Relaxed structures: Pm-3m ScPd3(111) on R-3 NaBiO3(0001)

1 cell of ScPd3(111) on 1 of NaBiO3(0001), with [1-10] along [1-210]; the film is strained by −0.5% and −0.5% in the plane and +0.6% along its normal. The learned potential PET-MAD placed the film on the substrate, for up to three pairs of terminations. DFT then relaxed up to 6 Å on each side of the interface, with the rest of the substrate held and the rest of the film rigid, and the same atoms of each slab alone.

The interface (8 Bi, 8 Na, 24 O, 18 Pd and 6 Sc atoms), relaxed in r2SCAN+rVV10:
64
Lattice="5.579 0 0 -2.7895 4.8316 0 0 0 46.08" pbc="T T F"
Na 2.788 4.829 6.681
O 3.466 0.036 7.409
O 1.089 1.809 7.41
O 3.814 2.981 7.41
Bi 0.001 3.22 8.505
Bi 2.79 1.61 8.675
O -1.004 1.847 9.78
O 1.691 3.036 9.78
O -0.684 4.776 9.781
Na 2.788 4.83 10.798
Na 0 3.221 11.67
O 3.917 0.163 12.662
O 0.973 1.358 12.662
O 3.479 3.31 12.662
Bi 2.789 1.61 13.673
Bi 0 0 14.023
O 1.817 0.253 15.034
O 4.452 1.447 15.034
O 2.1 3.132 15.034
Na 0 3.221 16.026
Na 2.789 1.61 16.88
O 0.69 1.7 17.873
O -1.662 3.384 17.873
O 0.973 4.579 17.873
Bi 0 0 18.883
Bi 0 3.221 19.234
O -0.69 1.521 20.244
O 1.817 3.474 20.244
O -1.128 4.668 20.244
Na 2.79 1.612 21.361
Na 0.002 0.005 22.078
Bi 0 3.227 22.655
O 3.716 0.084 23.454
O 1.001 1.584 23.46
O 3.658 3.189 23.466
Bi 2.789 1.618 24.851
Na 0.001 0.009 24.998
O -0.951 1.701 26.244
O 1.795 3.169 26.232
O -0.848 4.825 26.249
Sc 0.002 3.231 27.025
Pd 1.392 0.742 28.138
Pd 4.229 0.846 28.124
Pd 2.733 3.239 28.126
Pd 0.039 1.637 30.309
Sc 2.781 1.614 30.307
Pd -1.411 3.979 30.312
Pd 1.352 4.066 30.304
Pd 1.389 2.415 32.585
Pd 4.179 2.415 32.585
Pd -0.006 4.831 32.585
Sc 2.784 4.831 32.585
Pd 1.389 0.805 34.889
Pd 4.179 0.805 34.889
Sc -0.006 3.22 34.889
Pd 2.784 3.22 34.889
Pd -0.008 1.614 37.174
Sc 2.779 1.61 37.201
Pd -1.401 4.026 37.175
Pd 1.385 4.029 37.175
Pd 2.779 0.02 39.444
Sc 5.571 0.002 39.378
Pd 1.403 2.409 39.445
Pd 4.159 2.405 39.443

The strained slab of Pm-3m ScPd3(111) alone (18 Pd and 6 Sc atoms), relaxed in r2SCAN+rVV10:
24
Lattice="5.579 0 0 -2.7895 4.8316 0 0 0 25.6" pbc="T T F"
Pd 1.392 0.825 7.085
Pd 4.174 0.82 7.083
Pd 2.777 3.226 7.085
Sc -0.015 3.239 7.172
Sc 2.783 1.622 9.338
Pd -0.006 1.624 9.356
Pd -1.402 4.038 9.357
Pd 1.386 4.037 9.356
Sc -0.004 0.01 11.648
Pd 2.785 0.01 11.648
Pd -1.399 2.426 11.648
Pd 1.391 2.426 11.648
Pd 1.39 0.815 13.952
Pd 4.18 0.815 13.952
Sc -0.004 3.231 13.952
Pd 2.785 3.231 13.952
Pd -0.007 1.625 16.237
Pd -1.4 4.036 16.238
Pd 1.387 4.04 16.238
Sc 2.78 1.621 16.264
Sc -0.006 0.013 18.441
Pd 2.78 0.03 18.507
Pd 1.404 2.42 18.508
Pd 4.16 2.415 18.506
